Ti4Nb4SeS3 (I4mm)

This crystal was modelled from TiNbSe (P4/nmm; itself a constructed crystal) by replacing 75% of the Se by S in an ordered pattern.

How was it computed?
Our DFT code relaxed the cell in r2SCAN+D3(BJ), with our DFT code's soft PAW datasets, plane waves to 500 eV, Gaussian smearing of 0.1 eV. That geometry also served for vdW-DF-cx (VASP). A copy was also relaxed with rVV10 (our DFT code).

Computing times, on virtual CPUs of a shared AMD EPYC server
Method | k-points | One run
r2SCAN+D3(BJ) (our DFT code) | 6×6×6 | 71 s on 1 CPU
rVV10 (our DFT code) | 6×6×6 | 41 s on 1 CPU
vdW-DF-cx (VASP) | 6×6×6 | not given
r2SCAN+SOC (our DFT code) | 6×6×6 | 95 s on 2 CPUs
One run is the wall time to compute the 12-atom cell from scratch, at fixed geometry with those k-points, plus any analysis of its bands, orbitals and charges, which differs between methods.

The formation energy's elemental references include the S8 molecule. The density of states is a broadened average over interpolated bands, and can be 20% or more from the value at the Fermi level itself.

What does the calculation predict?
Property | r2SCAN+D3(BJ) | rVV10 | vdW-DF-cx
Formation energy (eV/atom) | −1.034 | −0.889 | n/a
Volume per atom (Å³) | 16.96 | 17.93 | n/a
Bulk modulus (GPa) | n/a | 73 | n/a
Density of states within 0.4 eV of E_F (states/eV per atom) | 0.59 | 0.66 | 0.65
Shear modulus (GPa) | n/a | 47 | n/a

It has no band gap in r2SCAN+D3(BJ), and the states at the Fermi level are mainly Nb d and Ti d.

What is known of its stability?
At 0 K, r2SCAN+D3(BJ) finds no imaginary vibration at the zone centre. Its r2SCAN+D3(BJ) energy of mixing from TiNbSe and TiNbS in the P4/nmm structure is +5 meV/atom.

Where are the atoms?
The crystal is tetragonal (I4mm). Its primitive cell in POSCAR format:
Ti4Nb4SeS3
1.0
-3.3149 3.3149 0
-3.3149 -3.3149 0
3.3149 0 9.2585
Ti S Se Nb
4 3 1 4
Direct
0.883 0.883 0.266
0.383 0.383 0.266
0.6133 0.1133 0.7265
0.1133 0.6133 0.7266
0.0703 0.0703 0.6406
0.5703 0.5703 0.6406
0.4287 0.9287 0.3575
0.9398 0.4398 0.3797
0.2096 0.2096 0.9192
0.7096 0.7096 0.9192
0.289 0.789 0.0779
0.7901 0.2901 0.0803